Relaxed structures: Fm-3m Ni(100) on Pnma TiSi(210)

8 cells of Ni(100) on 1 of TiSi(210), with [011] along [001]; the film is strained by +1.7% and −0.7% in the plane and −0.5% along its normal. The learned potential PET-MAD placed the film on the substrate, for up to three pairs of terminations. DFT then relaxed up to 6 Å on each side of the interface, with the rest of the substrate held and the rest of the film rigid, and the same atoms of each slab alone.

The interface (Ni56Si20Ti20), relaxed in r2SCAN+rVV10:
96
Lattice="4.9881 0 0 0 9.7399 0 0 0 35.84" pbc="T T F"
Si 0.737 1.668 6.69
Si 1.755 6.538 6.689
Ti 1.88 4.033 7.129
Ti 0.613 8.901 7.127
Si 4.323 3.433 7.403
Si 3.159 8.303 7.401
Ti 3.141 1.139 7.546
Ti 4.34 6.01 7.548
Si 0.66 4.338 9.273
Si 1.832 9.208 9.271
Ti 0.654 1.777 9.358
Ti 1.839 6.647 9.358
Ti 3.108 3.752 9.869
Ti 4.372 8.623 9.87
Si 3.243 1.203 10.049
Si 4.238 6.073 10.049
Si 1.772 2.121 11.664
Si 0.722 6.991 11.664
Ti 0.639 4.425 11.81
Ti 1.855 9.295 11.81
Ti 4.349 1.549 12.302
Ti 3.133 6.419 12.302
Si 3.217 3.852 12.451
Si 4.266 8.722 12.451
Si 1.728 4.787 14.059
Si 0.767 9.657 14.059
Ti 1.907 2.242 14.258
Ti 0.589 7.112 14.258
Si 4.393 1.674 14.829
Ti 4.308 4.248 14.773
Si 3.091 6.544 14.83
Ti 3.176 9.118 14.773
Ti 0.839 0.031 16.578
Ti 1.662 4.9 16.579
Si 0.71 2.555 16.79
Si 1.785 7.423 16.798
Ti 3.176 2.068 16.916
Ti 4.308 6.937 16.916
Si 4.029 4.476 17.352
Si 3.461 9.347 17.351
Ni 4.888 0.954 18.749
Ni 2.474 3.384 18.817
Ni 2.607 5.823 18.751
Ni 0.035 8.254 18.813
Ni 2.33 0.928 18.86
Ni 0.085 3.313 18.876
Ni 0.178 5.798 18.858
Ni 2.425 8.182 18.879
Ni 1.232 2.127 20.604
Ni 3.714 2.146 20.568
Ni 1.305 4.575 20.605
Ni 3.778 4.588 20.553
Ni 1.276 6.997 20.603
Ni 3.783 7.015 20.567
Ni 1.203 9.445 20.605
Ni 3.719 9.458 20.554
Ni 2.498 0.923 22.295
Ni 4.977 0.925 22.288
Ni 0.005 3.364 22.279
Ni 2.509 3.361 22.296
Ni 0.01 5.793 22.295
Ni 2.519 5.795 22.287
Ni 2.503 8.234 22.279
Ni 4.987 8.231 22.296
Ni 1.254 2.143 24.01
Ni 3.748 2.143 24.01
Ni 1.254 4.578 24.01
Ni 3.748 4.578 24.01
Ni 1.254 7.013 24.01
Ni 3.748 7.013 24.01
Ni 1.254 9.448 24.01
Ni 3.748 9.448 24.01
Ni 0.007 0.926 25.736
Ni 2.501 0.926 25.736
Ni 0.007 3.361 25.736
Ni 2.501 3.361 25.736
Ni 0.007 5.796 25.736
Ni 2.501 5.796 25.736
Ni 0.007 8.231 25.736
Ni 2.501 8.231 25.736
Ni 1.254 2.143 27.461
Ni 3.748 2.143 27.461
Ni 1.254 4.578 27.461
Ni 3.748 4.578 27.461
Ni 1.254 7.013 27.461
Ni 3.748 7.013 27.461
Ni 1.254 9.448 27.461
Ni 3.748 9.448 27.461
Ni 0.007 0.926 29.186
Ni 2.501 0.926 29.186
Ni 0.007 3.361 29.186
Ni 2.501 3.361 29.186
Ni 0.007 5.796 29.186
Ni 2.501 5.796 29.186
Ni 0.007 8.231 29.186
Ni 2.501 8.231 29.186

The strained slab of Fm-3m Ni(100) alone (Ni56), relaxed in r2SCAN+rVV10:
56
Lattice="4.9881 0 0 0 9.7399 0 0 0 24" pbc="T T F"
Ni 0.006 0.924 6.875
Ni 2.5 0.924 6.874
Ni 0.006 3.359 6.874
Ni 2.5 3.359 6.874
Ni 0.006 5.794 6.874
Ni 2.5 5.794 6.874
Ni 0.006 8.229 6.875
Ni 2.5 8.229 6.874
Ni 1.253 2.141 8.534
Ni 3.747 2.141 8.534
Ni 1.253 4.576 8.534
Ni 3.747 4.576 8.534
Ni 1.253 7.011 8.534
Ni 3.747 7.011 8.534
Ni 1.253 9.446 8.534
Ni 3.747 9.446 8.534
Ni 0.006 0.924 10.277
Ni 2.5 0.924 10.277
Ni 0.006 3.359 10.277
Ni 2.5 3.359 10.277
Ni 0.006 5.794 10.277
Ni 2.5 5.794 10.277
Ni 0.006 8.229 10.277
Ni 2.5 8.229 10.277
Ni 1.253 2.142 12
Ni 3.747 2.142 12
Ni 1.253 4.576 12
Ni 3.747 4.576 12
Ni 1.253 7.011 12
Ni 3.747 7.011 12
Ni 1.253 9.446 12
Ni 3.747 9.446 12
Ni 0.006 0.924 13.725
Ni 2.5 0.924 13.725
Ni 0.006 3.359 13.725
Ni 2.5 3.359 13.725
Ni 0.006 5.794 13.725
Ni 2.5 5.794 13.725
Ni 0.006 8.229 13.725
Ni 2.5 8.229 13.725
Ni 1.253 2.142 15.451
Ni 3.747 2.142 15.451
Ni 1.253 4.576 15.451
Ni 3.747 4.576 15.451
Ni 1.253 7.011 15.451
Ni 3.747 7.011 15.451
Ni 1.253 9.446 15.451
Ni 3.747 9.446 15.451
Ni 0.006 0.924 17.177
Ni 2.5 0.924 17.177
Ni 0.006 3.359 17.177
Ni 2.5 3.359 17.177
Ni 0.006 5.794 17.177
Ni 2.5 5.794 17.177
Ni 0.006 8.229 17.177
Ni 2.5 8.229 17.177
